Relaxed structures from a DFT study of Te on As's site at the Ga core of the 90° Shockley partial in GaAs (F-43m)

They can include metastable forms and reference structures, such as a clean host or a free molecule. Learned potentials proposed many of the starting structures, and made any amorphous part.

The defect in the dipole's cell (As287Ga288Te, charge -1), relaxed in r2SCAN:
576
Lattice="19.6274 -19.6999 0.0151 21.968 19.6999 -0.0305 0 0 16.0337" pbc="T T T"
Ga 22.704 -15.985 0.011
As 22.614 -13.53 0.009
Ga 17.988 -12.713 0.011
Ga 24.89 -12.658 0.005
As 10.972 -10.271 0.018
As 17.963 -10.253 0.011
As 24.873 -10.22 0.005
Ga 20.282 -9.432 0.01
As 20.32 -6.976 0.014
As 27.201 -6.978 0.008
Ga 8.586 -6.154 0.016
Ga 15.702 -6.154 0.006
Ga 29.504 -6.182 0.022
Ga 22.637 -6.146 0.011
As 8.496 -3.691 0.019
As 15.838 -3.695 0.002
As 22.753 -3.693 0.017
As 29.549 -3.74 0.021
Ga 3.807 -2.863 0.011
Ga 18.2 -2.872 0.01
Ga 25.071 -2.855 0.003
As 18.531 -0.428 0.01
As 25.382 -0.414 0.004
Ga 1.11 0.42 0.018
Ga 20.855 0.421 -0.003
As 28.131 2.819 0.002
As 35.433 2.816 -0.003
As 21.141 2.869 0.006
As 14.357 3.017 -0.005
Ga 23.478 3.7 0.004
Ga 37.735 3.703 -0.018
Ga 16.649 3.755 0.005
As 30.586 6.072 0.017
As 16.712 6.187 0.006
As 23.581 6.158 0.003
Ga 32.919 6.93 -0.011
Ga 19.008 6.993 0
Ga 25.912 6.971 0.007
As 12.129 9.423 -0.016
As 19.024 9.438 -0.002
As 25.942 9.434 -0.002
Ga 14.43 10.214 0.018
Ga 28.269 10.245 0.005
Ga 21.322 10.264 -0.008
As 14.404 12.647 0.048
As 21.282 12.718 -0.016
As 28.237 12.713 -0.01
Ga 16.688 13.468 -0.016
Ga 23.582 13.543 -0.016
As 23.475 15.999 -0.028
Ga 18.849 16.796 -0.022
As 3.454 -0.41 0.073
Ga 7.716 0.502 0.062
Ga 30.54 3.566 0.051
Ga 31.86 -3.029 0.172
Ga 13.935 0.635 0.288
As 32.371 -0.639 0.631
Ga 11.76 0.675 1.455
As 34.676 -0.613 1.714
As 12.274 -3.614 1.905
As 10.959 2.962 1.913
Ga 8.697 7.024 1.949
As 16.975 -16.819 2.005
Ga 19.272 -15.983 2.014
As 19.162 -13.531 2.012
As 26.034 -13.48 1.995
Ga 14.456 -12.759 2.013
Ga 21.464 -12.707 2.012
As 14.459 -10.274 2.011
As 21.434 -10.254 2.012
As 28.303 -10.249 1.991
Ga 30.614 -9.496 2.004
Ga 9.811 -9.409 2.027
Ga 16.793 -9.442 2.018
Ga 23.735 -9.419 2.013
As 30.605 -7.076 2.009
As 16.837 -6.972 2.026
As 23.767 -6.971 2.014
As 9.825 -6.913 2.019
Ga 19.174 -6.155 2.02
Ga 26.074 -6.158 2.009
Ga 12.184 -6.099 1.962
As 5.026 -3.669 2.021
As 19.3 -3.696 2.031
As 26.162 -3.707 2.008
Ga 35.096 -3.023 1.984
Ga 21.638 -2.858 2.019
Ga 28.471 -2.91 2.019
Ga 14.717 -2.817 1.992
As 28.706 -0.453 1.95
As 21.923 -0.408 2.025
Ga 17.517 0.411 2.046
Ga 24.262 0.431 1.991
Ga 39.299 0.43 1.974
As 4.223 2.88 2.001
As 17.718 2.867 2.011
As 24.62 2.875 2.013
Ga 34.132 3.555 1.992
Ga 20.024 3.698 2.014
Ga 26.999 3.67 2.01
Ga 6.463 3.788 1.983
Ga 13.215 3.841 1.977
As 27.077 6.141 2.012
As 34.087 6.062 1.988
As 20.129 6.153 2.006
As 13.269 6.254 2.005
Ga 29.43 6.926 2.027
Ga 15.58 6.989 2.011
Ga 22.439 6.985 2.007
As 15.583 9.42 2.017
As 22.472 9.444 2
As 29.457 9.42 2.009
Ga 17.874 10.241 2.005
Ga 24.786 10.27 2.001
As 17.836 12.684 1.997
As 24.76 12.733 1.992
Ga 20.119 13.521 1.991
Ga 27.077 13.566 1.999
As 20.013 15.972 1.977
Ga 22.288 16.815 1.977
As 21.98 19.273 1.985
Ga 32.894 -6.301 2.097
Ga 7.345 -2.797 2.067
As 15.226 -0.405 2.081
Ga 4.624 0.432 2.074
As 31.685 2.747 2.103
As 32.853 -3.878 2.198
As 7.014 -0.337 2.216
Ga 30.981 0.363 2.372
As 11.781 -0.384 3.704
Ga 35.696 0.4 3.831
Ga 11.177 -2.773 3.935
As 38.088 -0.431 3.899
Ga 27.643 0.39 3.944
Ga 9.844 3.827 3.948
As 9.841 6.251 3.949
As 20.429 -16.821 4.017
Ga 22.714 -15.986 4.025
As 15.667 -13.55 4.012
As 22.609 -13.536 4.017
Ga 17.986 -12.721 4.014
Ga 24.896 -12.703 4.017
As 10.976 -10.272 4.026
As 17.965 -10.261 4.017
As 24.859 -10.262 4.015
Ga 27.157 -9.467 4.003
Ga 13.3 -9.409 4.011
Ga 20.283 -9.438 4.016
As 20.325 -6.982 4.019
As 27.155 -7.038 4.012
As 13.327 -6.92 4.001
Ga 29.467 -6.325 4.013
Ga 15.681 -6.12 4.03
Ga 22.639 -6.146 4.016
Ga 8.669 -6.013 4.028
As 29.449 -3.915 4.006
As 36.237 -3.766 4.006
As 15.782 -3.651 4.05
As 22.758 -3.694 4.018
As 8.694 -3.497 4.035
Ga 3.784 -2.877 4.018
Ga 18.166 -2.853 4.036
Ga 25.075 -2.868 4.011
As 3.439 -0.422 4.024
As 25.331 -0.416 4.008
Ga 1.123 0.425 4
As 28.138 2.824 4.037
As 35.407 2.846 3.976
As 14.283 2.873 3.964
As 21.148 2.873 4.02
As 7.565 3.013 3.994
Ga 16.585 3.681 4.009
Ga 23.482 3.708 4.014
Ga 37.739 3.69 3.969
As 16.684 6.132 4.011
As 23.592 6.169 4.011
Ga 32.93 6.93 4.002
Ga 12.136 7.03 4.01
Ga 18.984 6.96 4.01
Ga 25.924 6.99 4.009
As 19.013 9.411 4.005
As 12.128 9.451 4.012
As 25.966 9.461 4.003
Ga 14.442 10.193 4.03
Ga 21.311 10.248 4.005
Ga 28.298 10.296 4.003
As 21.274 12.703 3.995
As 28.303 12.784 3.996
Ga 16.689 13.486 4.004
Ga 23.572 13.531 3.994
As 23.46 15.985 3.983
Ga 18.851 16.817 3.967
As 18.51 -0.409 4.101
Ga 14.085 0.398 4.077
Ga 20.85 0.423 4.057
Ga 30.564 3.592 4.106
As 30.588 6.086 4.059
As 14.427 12.616 4.057
Ga 31.668 -3.052 4.199
Ga 8.076 0.629 4.291
As 31.14 -0.648 4.695
Ga 10.306 0.612 5.347
As 28.872 -0.615 5.8
As 34.804 -0.482 5.876
Ga 39.235 0.414 5.927
As 10.937 2.934 5.915
As 16.946 -16.829 6.011
Ga 19.253 -15.997 6.018
As 19.15 -13.54 6.022
As 26.036 -13.491 6.029
Ga 14.499 -12.715 6.019
Ga 21.455 -12.717 6.022
As 21.425 -10.261 6.023
As 14.482 -10.245 6.011
As 28.304 -10.248 6.009
Ga 30.609 -9.472 6.034
Ga 9.813 -9.402 6.029
Ga 16.811 -9.428 6.02
Ga 23.726 -9.429 6.017
As 16.855 -6.967 6.02
As 23.754 -6.982 6.023
As 30.601 -7.048 6.041
As 9.825 -6.905 6.03
Ga 19.189 -6.152 6.024
Ga 26.063 -6.188 6.02
Ga 12.172 -6.064 6.017
As 4.999 -3.699 6.013
As 19.321 -3.698 6.026
As 26.129 -3.745 6.025
As 12.229 -3.573 6.021
Ga 28.434 -3.018 5.999
Ga 21.659 -2.86 6.029
Ga 35.078 -2.944 5.991
Ga 7.299 -2.807 6.019
As 21.982 -0.414 6.041
Ga 24.304 0.437 6.033
As 4.223 2.885 6.014
As 17.695 2.865 6.023
As 24.617 2.884 6.024
Ga 13.23 3.724 5.978
Ga 20.015 3.689 6.02
Ga 26.979 3.693 6.015
Ga 34.224 3.674 6.022
Ga 6.483 3.771 6.023
As 20.123 6.148 6.017
As 34.148 6.143 6.004
As 13.253 6.17 5.998
As 27.073 6.159 6.018
Ga 8.7 7.019 5.971
Ga 15.559 6.952 6.015
Ga 22.436 6.977 6.015
Ga 29.417 6.97 6.035
As 15.581 9.386 6.024
As 22.469 9.435 6.009
As 29.452 9.45 6.015
Ga 17.87 10.223 6.007
Ga 24.783 10.257 6.008
As 17.841 12.668 5.998
As 24.751 12.717 5.998
Ga 20.117 13.529 5.994
Ga 27.064 13.545 5.995
As 20.007 15.986 5.978
Ga 22.285 16.826 5.983
As 21.967 19.285 5.962
Ga 32.903 -6.297 6.067
As 32.871 -3.871 6.121
Ga 14.643 -2.784 6.072
As 6.749 -0.394 6.084
Ga 4.468 0.424 6.053
Ga 17.337 0.421 6.099
As 31.9 2.812 6.113
As 14.947 -0.336 6.222
Ga 32.561 0.417 6.347
As 10.185 -0.39 7.642
Ga 10.809 -2.779 7.921
Ga 35.901 0.361 7.88
Ga 9.864 3.785 7.933
As 20.416 -16.823 8.025
Ga 22.702 -15.987 8.024
As 15.671 -13.542 8.026
As 22.612 -13.531 8.025
Ga 17.988 -12.714 8.029
Ga 24.891 -12.662 8.017
As 10.978 -10.257 8.036
As 17.965 -10.251 8.029
As 24.872 -10.222 8.021
Ga 13.31 -9.425 8.018
Ga 20.284 -9.43 8.029
Ga 27.176 -9.417 8.01
As 20.327 -6.972 8.033
As 27.2 -6.976 8.026
As 13.355 -6.949 7.997
Ga 29.508 -6.19 8.044
Ga 8.59 -6.121 8.034
Ga 15.704 -6.143 8.027
Ga 22.646 -6.141 8.033
As 36.229 -3.79 7.984
As 8.499 -3.661 8.034
As 15.835 -3.686 8.026
As 22.772 -3.685 8.036
As 29.56 -3.742 8.038
Ga 3.802 -2.864 8.026
Ga 18.199 -2.867 8.035
Ga 25.1 -2.857 8.037
As 18.548 -0.425 8.04
As 25.506 -0.416 7.97
As 38.217 -0.44 7.964
Ga 1.096 0.418 8.03
Ga 20.875 0.42 8.036
Ga 27.905 0.414 7.969
As 35.43 2.81 8.005
As 7.62 2.892 8
As 21.145 2.871 8.027
As 28.184 2.859 7.994
As 14.36 3.009 8.014
Ga 23.481 3.702 8.03
Ga 37.734 3.695 8
Ga 16.645 3.757 8.026
As 30.596 6.111 8.027
As 9.835 6.216 7.967
As 16.711 6.188 8.026
As 23.584 6.16 8.023
Ga 32.935 6.948 8.012
Ga 12.133 6.996 7.999
Ga 19.005 6.995 8.02
Ga 25.916 6.97 8.027
As 12.127 9.424 8.013
As 19.023 9.44 8.018
As 25.946 9.434 8.017
Ga 14.437 10.187 8.025
Ga 21.32 10.267 8.011
Ga 28.27 10.256 8.023
As 14.419 12.611 8.043
As 21.279 12.72 8.003
As 28.243 12.723 8.008
Ga 16.688 13.471 7.994
Ga 23.58 13.544 8.001
As 23.47 15.999 7.99
Ga 18.848 16.799 7.984
As 3.438 -0.413 8.082
Ga 7.899 0.414 8.065
Ga 30.588 3.624 8.071
Ga 31.879 -3.029 8.175
Ga 13.898 0.628 8.289
As 32.404 -0.633 8.563
Ga 11.651 0.615 9.292
As 34.693 -0.615 9.761
As 12.239 -3.575 9.875
As 10.962 2.932 9.916
As 16.964 -16.824 10.026
Ga 19.262 -15.986 10.03
As 19.16 -13.532 10.03
As 26.033 -13.485 10.005
Ga 14.458 -12.76 10.031
Ga 21.463 -12.706 10.028
As 14.464 -10.274 10.025
As 21.438 -10.252 10.03
As 28.298 -10.238 10.011
Ga 30.605 -9.479 10.029
Ga 9.813 -9.401 10.045
Ga 16.796 -9.438 10.036
Ga 23.739 -9.413 10.03
As 30.596 -7.056 10.044
As 16.843 -6.967 10.043
As 23.777 -6.964 10.034
As 9.826 -6.903 10.032
Ga 12.175 -6.061 9.963
Ga 19.182 -6.15 10.04
Ga 26.085 -6.145 10.033
As 5.017 -3.671 10.039
As 19.316 -3.69 10.048
As 26.192 -3.695 10.04
Ga 35.091 -3.031 10
Ga 21.66 -2.852 10.042
Ga 14.684 -2.809 10.005
As 22.001 -0.407 10.035
As 28.788 -0.449 10.047
Ga 24.38 0.417 10.016
Ga 39.268 0.421 9.988
As 4.221 2.882 10.012
As 17.718 2.869 10.028
As 24.645 2.87 10.023
Ga 34.126 3.546 10.011
Ga 20.024 3.7 10.032
Ga 27.023 3.653 10.041
Ga 6.467 3.778 9.965
Ga 13.205 3.829 9.988
As 27.089 6.131 10.023
As 34.094 6.059 10.005
As 13.267 6.245 10.022
As 20.128 6.155 10.024
Ga 29.437 6.935 10.05
Ga 8.69 7.036 9.959
Ga 15.575 6.989 10.03
Ga 22.439 6.986 10.026
As 15.58 9.42 10.039
As 22.471 9.445 10.018
As 29.459 9.427 10.025
Ga 17.869 10.246 10.021
Ga 24.786 10.27 10.018
As 17.828 12.691 10.015
As 24.757 12.732 10.009
Ga 20.112 13.526 10.006
Ga 27.073 13.566 10.014
As 20.003 15.976 9.993
Ga 22.278 16.817 9.991
As 21.958 19.273 9.992
Ga 32.906 -6.343 10.077
Ga 28.51 -2.9 10.057
Ga 7.333 -2.794 10.074
As 15.211 -0.398 10.083
Ga 4.618 0.434 10.069
Ga 17.503 0.413 10.059
As 31.687 2.773 10.098
As 32.876 -3.949 10.162
As 6.997 -0.339 10.193
Ga 31.064 0.37 10.315
As 11.785 -0.385 11.605
Ga 11.17 -2.765 11.928
As 38.099 -0.43 11.939
Ga 35.684 0.362 11.899
Ga 9.841 3.846 11.927
As 20.425 -16.82 12.032
Ga 22.711 -15.98 12.032
As 15.662 -13.559 12.031
As 22.613 -13.529 12.032
Ga 17.981 -12.725 12.033
Ga 24.899 -12.688 12.022
As 10.978 -10.276 12.04
As 17.967 -10.264 12.034
As 24.871 -10.244 12.03
Ga 13.3 -9.41 12.02
Ga 20.285 -9.437 12.034
Ga 27.169 -9.431 12.023
As 20.333 -6.98 12.037
As 27.185 -6.995 12.037
As 13.328 -6.919 11.993
Ga 29.486 -6.21 12.046
Ga 15.681 -6.117 12.043
Ga 22.649 -6.14 12.038
Ga 8.668 -6.016 12.042
As 36.228 -3.757 12.034
As 22.783 -3.688 12.039
As 8.691 -3.498 12.042
Ga 3.778 -2.876 12.031
Ga 18.165 -2.85 12.044
As 3.429 -0.42 12.024
As 25.439 -0.413 12.047
Ga 1.11 0.424 12.009
As 35.384 2.82 12.002
As 14.287 2.878 11.973
As 21.156 2.871 12.03
As 7.552 3.041 12
Ga 16.587 3.688 12.024
Ga 23.495 3.698 12.03
Ga 37.713 3.676 11.992
As 16.682 6.14 12.031
As 23.596 6.162 12.023
As 9.839 6.266 11.956
Ga 32.932 6.924 12.02
Ga 12.137 7.036 12.021
Ga 18.983 6.965 12.026
Ga 25.929 6.982 12.023
As 19.01 9.416 12.021
As 12.128 9.459 12.028
As 25.967 9.455 12.016
Ga 21.308 10.252 12.021
Ga 28.299 10.292 12.022
As 21.269 12.707 12.012
As 28.302 12.781 12.011
Ga 16.681 13.499 12.023
Ga 23.568 13.532 12.009
As 23.453 15.987 12
Ga 18.845 16.824 11.989
As 29.508 -3.785 12.077
As 15.779 -3.647 12.052
Ga 31.777 -2.983 12.135
Ga 25.108 -2.853 12.054
As 32.281 -0.647 12.085
As 18.515 -0.407 12.103
Ga 14.066 0.41 12.069
Ga 20.869 0.42 12.053
As 28.154 2.821 12.065
Ga 30.56 3.586 12.122
As 30.593 6.084 12.074
Ga 14.441 10.207 12.051
As 14.419 12.628 12.077
Ga 27.81 0.354 12.162
Ga 7.99 0.648 12.253
Ga 10.279 0.718 13.104
As 10.937 2.954 13.905
As 16.943 -16.832 14.029
Ga 19.25 -15.997 14.034
As 19.153 -13.539 14.039
As 26.032 -13.47 14.042
Ga 14.483 -12.73 14.033
Ga 21.458 -12.712 14.038
As 14.475 -10.255 14.023
As 21.432 -10.256 14.04
As 28.309 -10.24 14.024
Ga 30.609 -9.451 14.044
Ga 9.812 -9.414 14.042
Ga 16.805 -9.436 14.034
Ga 23.733 -9.416 14.033
As 16.851 -6.973 14.031
As 23.773 -6.968 14.042
As 9.824 -6.917 14.041
Ga 19.186 -6.155 14.037
Ga 12.179 -6.097 14.016
Ga 26.081 -6.144 14.041
As 5 -3.698 14.03
As 19.318 -3.7 14.034
As 12.249 -3.606 13.999
Ga 21.657 -2.863 14.037
Ga 35.088 -2.912 14.031
Ga 7.308 -2.822 14.025
As 34.82 -0.464 13.997
As 21.977 -0.417 14.043
Ga 24.303 0.424 14.03
Ga 39.252 0.41 13.951
As 4.214 2.89 14.026
As 17.695 2.864 14.035
As 24.624 2.876 14.039
Ga 34.184 3.629 14.042
Ga 13.24 3.729 13.982
Ga 20.018 3.686 14.03
Ga 26.989 3.693 14.043
Ga 6.462 3.799 14.02
As 20.124 6.146 14.029
As 34.133 6.112 14.024
As 13.254 6.174 14.01
As 27.072 6.158 14.036
Ga 8.703 7.025 13.984
Ga 15.558 6.965 14.035
Ga 22.438 6.974 14.026
As 22.469 9.433 14.022
As 29.452 9.438 14.033
Ga 17.868 10.228 14.024
Ga 24.784 10.255 14.02
As 17.835 12.671 14.015
As 24.75 12.717 14.011
Ga 20.112 13.531 14.014
Ga 27.064 13.543 14.009
As 20.003 15.986 13.998
Ga 22.282 16.826 14.003
As 21.982 19.286 13.987
As 30.605 -7.025 14.054
Ga 32.902 -6.256 14.091
As 32.871 -3.835 14.137
As 26.192 -3.703 14.057
Ga 14.656 -2.788 14.083
Ga 28.474 -2.797 14.06
As 29.085 -0.455 14.068
As 6.735 -0.397 14.08
Ga 4.447 0.427 14.056
Ga 17.326 0.42 14.1
As 31.852 2.76 14.128
Ga 29.42 6.954 14.055
As 15.575 9.402 14.05
As 14.922 -0.334 14.224
Ga 32.392 0.32 14.285
Te 10.206 -0.411 15.628
Ga 27.743 0.358 15.889
Ga 35.96 0.386 15.922
Ga 9.869 3.776 15.94
As 20.42 -16.822 16.041
As 15.67 -13.538 16.042
Ga 13.305 -9.44 16.031
Ga 27.178 -9.418 16.028
As 13.353 -6.962 16.011
As 36.232 -3.797 16.011
Ga 10.871 -3.019 15.965
As 38.253 -0.44 16.003
As 7.597 2.951 16.015
As 9.837 6.21 15.98
Ga 12.136 6.995 16.011
